Relaxed structures: GaAs/Al0.1875Ga0.8125As0.625P0.375 on GaAs(001)

Each layer is strained to the substrate's lattice, and an alloy is one quasirandom cell.

A superlattice of the two layers (Al5As41Ga43P7), relaxed in r2SCAN:
96
Lattice="7.9917 0 0 0 7.9917 0 0 0 33.4561" pbc="T T T"
Ga 0.002 0.037 0.706
Ga 3.994 0.003 0.738
Ga 0.002 3.958 0.707
Ga 3.994 3.993 0.739
As 1.99 0.006 2.133
As 6.002 0.006 2.13
As 1.99 3.99 2.134
As 6.002 3.99 2.13
Ga 1.997 1.998 3.547
Ga 5.995 1.998 3.544
Ga 1.989 5.994 3.535
Ga 6.003 5.994 3.533
As 3.996 5.994 4.937
As -0.001 1.998 4.955
As 3.996 1.998 4.952
As -0.001 5.994 4.954
Ga 0 0 6.362
Ga 0 3.996 6.362
Ga 3.996 3.999 6.355
Ga 3.996 7.989 6.355
As 1.999 3.997 7.768
As 5.992 3.997 7.768
As 1.999 7.991 7.768
As 5.992 7.991 7.768
Ga 1.998 1.998 9.177
Ga 5.993 1.998 9.176
Ga 1.998 5.994 9.178
Ga 5.993 5.994 9.177
As 3.996 1.998 10.586
As 7.991 1.998 10.587
As 3.996 5.994 10.586
As 7.991 5.994 10.586
Ga 3.997 0 11.995
Ga 3.997 3.996 11.993
Ga 7.99 3.997 11.996
Ga 7.99 7.99 11.997
As 1.999 3.998 13.399
As 5.992 3.998 13.404
As 1.999 7.99 13.402
As 5.992 7.99 13.407
Ga 1.997 2.001 14.803
Ga 5.994 2.001 14.809
Ga 2.004 5.991 14.811
Ga 5.987 5.991 14.818
As 0.004 1.995 16.215
As 3.992 1.994 16.216
As 0.004 5.997 16.215
As 3.991 5.995 16.239
Al 0.006 -0.001 17.625
Al 3.989 0.011 17.643
Ga 0.006 3.997 17.616
Ga 3.99 3.981 17.634
As 6.001 0.008 19.022
As 1.99 3.987 19.048
As 6.001 3.988 19.021
As 1.99 0.009 19.051
Ga 6.037 2 20.443
Ga 1.995 5.991 20.447
Ga 5.997 5.992 20.412
Ga 1.953 2 20.482
As 4.014 1.999 21.829
P 7.971 1.997 21.819
As 4.014 5.993 21.833
As 7.974 5.993 21.837
Ga 4.048 0.003 23.236
Al 7.942 0.053 23.187
Ga 7.942 3.942 23.183
Ga 4.048 3.993 23.235
As 1.984 0.014 24.561
P 6.011 0.014 24.571
As 1.984 3.982 24.561
P 6.011 3.981 24.568
Ga 5.997 2.001 25.912
Ga 1.948 5.991 25.942
Ga 6.042 5.989 25.87
Ga 1.997 2 25.981
P 4.013 1.998 27.261
P 7.976 2 27.262
As 4.013 5.992 27.27
P 7.973 5.993 27.264
Al 7.98 0.004 28.571
Al 4.006 0.054 28.621
Ga 4.006 3.94 28.62
Ga 7.981 3.994 28.572
As 1.981 0.019 29.987
As 6.01 0.019 30.009
As 1.981 3.979 29.993
As 6.01 3.978 30.015
Ga 1.939 1.997 31.432
Ga 6.053 1.998 31.446
Ga 1.997 5.996 31.374
Ga 5.994 5.995 31.386
P 0.004 1.998 32.811
As 3.992 1.999 32.788
As 0.003 5.993 32.788
As 3.992 5.993 32.788
